Relaxed surfaces of N2O2F2Nd6Se6Mg3 (P-1)

Miller indices refer to the conventional cell with roughly a = 6.9 Å, b = 6.9 Å, c = 10.4 Å, alpha = 96.3°, beta = 96.4°, gamma = 120.1°. A slab's termination, or an adsorbate's site, needn't be the most stable one. Unless it was free, the lattice is the bulk crystal's, which may come from another functional.

A (111) slab (8 F, 12 Mg, 8 N, 24 Nd, 8 O and 24 Se atoms), relaxed in r2SCAN:
84
Lattice="12.0646 0 0 -6.0111 11.716 0 0 0 26.5681" pbc="T T F"
F -2.121 4.703 7.937
O 2.074 4.752 7.99
N 6.077 4.719 8.055
Se -1.973 8.275 8.384
Nd 4.077 5.752 8.484
Nd 7.907 5.954 8.485
Se 2.068 8.324 8.46
Se 6.032 8.295 8.489
Nd 0.11 5.824 8.617
Se 0.023 0.306 8.802
Se 4.008 0.349 8.828
Se 8.018 0.347 8.86
Mg -3.966 10.078 8.892
Mg 0.019 10.109 8.912
Mg 4.029 10.102 8.912
Nd 10.221 2.563 9.146
Nd 5.945 2.722 9.058
Nd 1.985 2.767 9.117
N -0.049 3.749 9.724
F 8.164 3.748 9.79
O 4.001 3.807 9.859
O 8.106 6.435 10.749
F 3.943 6.501 10.848
N 0.072 6.519 10.86
Nd -1.948 7.543 11.391
Nd 1.903 7.752 11.456
Se -3.948 10.015 11.509
Se 4.072 10.02 11.525
Mg 0.024 0.197 11.645
Mg 4.012 0.228 11.634
Mg 8.06 0.185 11.601
Nd 6.138 7.593 11.597
Se -0.019 10.027 11.569
Se 6.098 2.044 12.013
Se 10.034 2.036 12.024
Nd -0.062 4.442 11.956
Se 1.998 2.047 12.077
Nd 4.167 4.293 12.117
Nd 8.028 4.498 12.126
F 2.129 5.536 12.742
N 6.013 5.517 12.691
O -2.034 5.59 12.777
F -2.072 8.249 13.826
O 2.09 8.194 13.791
N 6.108 8.267 13.877
Nd 4.093 9.286 14.442
Se 4.069 0.021 14.491
Se 8.099 0.033 14.544
Nd -4.111 9.491 14.452
Se 12.034 0.025 14.555
Nd 0.119 9.342 14.612
Mg 2.056 1.84 14.934
Mg 6.044 1.872 14.923
Mg 10.073 1.884 14.967
Se 0.076 3.757 14.999
Se 8.05 3.764 15.043
Nd 5.983 6.191 14.971
Se 4.005 3.769 15.059
Nd -1.846 6.032 15.112
Nd 2.005 6.242 15.177
N -0.016 7.265 15.708
F 8.178 7.283 15.72
O 4.015 7.349 15.819
O -3.944 9.978 16.709
N 0.106 10.035 16.844
F 3.957 10.036 16.778
Nd 1.901 11.221 17.422
Nd -1.928 11.018 17.451
Nd 6.176 11.062 17.51
Se 2.06 1.72 17.74
Se 10.115 1.721 17.708
Mg 0.038 3.675 17.656
Mg 4.022 3.706 17.676
Mg 8.093 3.682 17.656
Se 6.045 1.762 17.766
Nd -0.054 7.96 17.952
Se -2.011 5.46 18.109
Se 6.089 5.489 18.079
Nd 4.214 7.83 18.083
Nd -4.02 8.032 18.084
Se 2.03 5.51 18.184
N 6.045 9.065 18.513
O -2.018 9.032 18.578
F 2.178 9.081 18.632

A (-212) slab (8 F, 12 Mg, 8 N, 24 Nd, 8 O and 24 Se atoms), relaxed in r2SCAN:
84
Lattice="11.8799 0 0 2.0466 11.8593 0 0 0 26.6075" pbc="T T F"
F 1.551 1.851 7.991
O 2.277 5.632 8.008
N 3.01 9.68 7.953
Se 5.097 1.143 8.364
Nd 3.248 3.627 8.523
Se 5.832 5.148 8.471
Nd 3.617 7.549 8.479
Se 6.52 9.043 8.498
Nd 4.381 11.33 8.548
Se 10.202 8.441 8.812
Se 8.807 0.526 8.854
Mg 7.22 2.834 8.919
Se 9.511 4.467 8.861
Mg 7.949 6.797 8.926
Mg 8.579 10.729 8.911
Nd 12.229 6.178 9.078
Nd 12.96 9.959 9.093
Nd 11.297 2.017 9.166
F 0.933 3.829 9.734
O 0.354 0.064 9.785
N 1.73 7.807 9.85
N 3.654 3.476 10.743
O 5.018 11.257 10.839
F 4.439 7.438 10.926
Nd 4.345 1.313 11.421
Se 7.14 2.811 11.541
Nd 5.11 5.119 11.54
Se 7.844 6.784 11.544
Nd 5.984 9.243 11.534
Mg 9.339 4.513 11.626
Mg 10.085 8.453 11.563
Se 8.538 10.796 11.56
Mg 8.69 0.535 11.716
Se 10.852 2.25 12.018
Se 11.508 6.114 12.034
Nd 3.048 11.797 12.044
Nd 1.758 3.747 12.108
Nd 2.156 7.676 12.06
Se 12.216 10.128 12.101
O 3.12 5.641 12.749
F 3.718 9.483 12.698
N 2.446 1.596 12.792
N 6.395 9.103 13.815
F 5.122 1.215 13.909
O 5.72 5.057 13.858
Se 8.504 0.57 14.506
Nd 6.684 3.023 14.548
Nd 7.083 6.952 14.5
Se 9.212 4.585 14.573
Se 9.869 8.449 14.59
Nd 7.84 10.761 14.563
Mg 12.031 10.164 14.892
Mg 10.636 2.245 15.045
Mg 11.382 6.185 14.982
Se 2.349 11.762 15.048
Nd 2.857 1.456 15.074
Se 0.997 3.914 15.063
Nd 3.73 5.58 15.068
Se 1.701 7.888 15.066
Nd 4.496 9.385 15.187
F 4.401 3.26 15.681
O 5.869 11.301 15.769
N 5.186 7.223 15.864
N 7.111 2.892 16.758
O 8.487 10.635 16.822
F 7.908 6.87 16.874
Nd 9.424 8.682 17.441
Nd 7.76 0.739 17.514
Nd 8.492 4.521 17.529
Mg 0.892 3.902 17.681
Se 11.21 6.231 17.747
Mg 1.621 7.865 17.689
Mg 2.308 11.829 17.696
Se 10.519 2.258 17.796
Se 11.914 10.172 17.754
Se 2.32 1.656 18.11
Nd 5.224 3.149 18.128
Se 3.009 5.551 18.136
Nd 5.592 7.072 18.085
Nd 6.507 11.228 18.059
Se 3.744 9.555 18.244
O 6.563 5.067 18.599
F 7.29 8.847 18.616
N 5.831 1.018 18.655

A (-213) slab (8 F, 12 Mg, 8 N, 24 Nd, 8 O and 24 Se atoms), relaxed in r2SCAN with the first 24 atoms held:
84
Lattice="12.0346 0 0 3.9941 13.7672 0 0 0 25.8355" pbc="T T F"
Nd 10.002 0.214 11.138
Nd 6.13 0.335 11.212
Nd 1.909 0.501 11.166
Nd 3.884 11.085 12.336
Nd 8.106 10.92 12.382
Nd 12.047 11.206 12.409
F 6.061 12.27 12.746
O 9.93 12.342 12.8
N 14.052 12.376 12.85
Se 5.988 8.801 12.926
Se 10.071 8.769 12.886
Se 13.997 8.779 12.91
Mg 3.996 6.902 13.059
Mg 8.014 6.884 13.061
Mg 12.033 6.865 13.063
Se 2.032 4.988 13.213
Se 5.957 4.998 13.237
Se 10.041 4.966 13.197
N 1.977 1.391 13.273
O 6.099 1.425 13.322
F 9.968 1.497 13.376
Nd 3.982 2.561 13.713
Nd 7.923 2.848 13.741
Nd 12.144 2.682 13.787
Se 1.972 3.788 7.459
Se 10.167 0.297 7.81
Se 5.892 0.339 7.891
Se 2.041 0.043 8.042
Mg 12.354 1.936 8.103
Mg 3.679 1.979 8.105
N 5.959 10.42 8.292
Mg 8.05 1.471 8.389
F 13.919 10.396 8.355
O 10.121 10.464 8.359
Nd 7.951 11.477 8.585
Nd 11.912 11.784 8.568
Nd 4.115 11.605 8.656
Nd 9.886 8.749 9.856
Nd 6.031 8.8 9.854
Mg 1.975 4.552 9.952
Nd 14.13 8.573 10.004
Se 3.997 6.408 10.133
Se 8.005 6.391 10.092
Se 12.023 6.448 10.169
O 3.857 9.919 10.298
F 12.102 9.898 10.275
N 8.044 9.951 10.322
Se 8.043 2.783 10.522
Se 4.094 2.672 10.568
Se 11.922 2.683 10.594
N 12.008 12.84 10.575
Mg 5.976 4.689 10.674
Mg 10.052 4.722 10.653
O 4.045 12.829 10.72
F 7.973 12.912 10.763
Nd 14.117 13.233 14.962
Nd 9.891 13.46 15.069
Nd 6.033 13.603 15.228
F 8.183 0.903 15.287
O 11.858 1.007 15.429
Se 4.037 11.092 15.45
N 4.048 1.043 15.457
Mg 6.054 9.265 15.495
Mg 9.986 9.299 15.509
Mg 14.029 9.289 15.519
Se 7.984 11.102 15.452
Se 12.04 11.098 15.478
N 7.926 3.857 15.725
O 12.169 3.926 15.756
F 3.95 3.973 15.773
Se 3.995 7.441 15.871
Se 8.046 7.416 15.904
Se 12.006 7.433 15.9
Nd 1.928 5.293 16.097
Nd 9.984 4.943 16.292
Nd 6.096 5.128 16.282
Nd 12.067 2.31 17.43
Nd 4.17 1.918 17.574
Nd 7.903 2.422 17.577
N 10.052 3.27 17.792
O 5.915 3.58 17.832
F 2.068 3.704 17.767
Se 6.301 0.027 17.96
Se 1.899 0.213 18.164
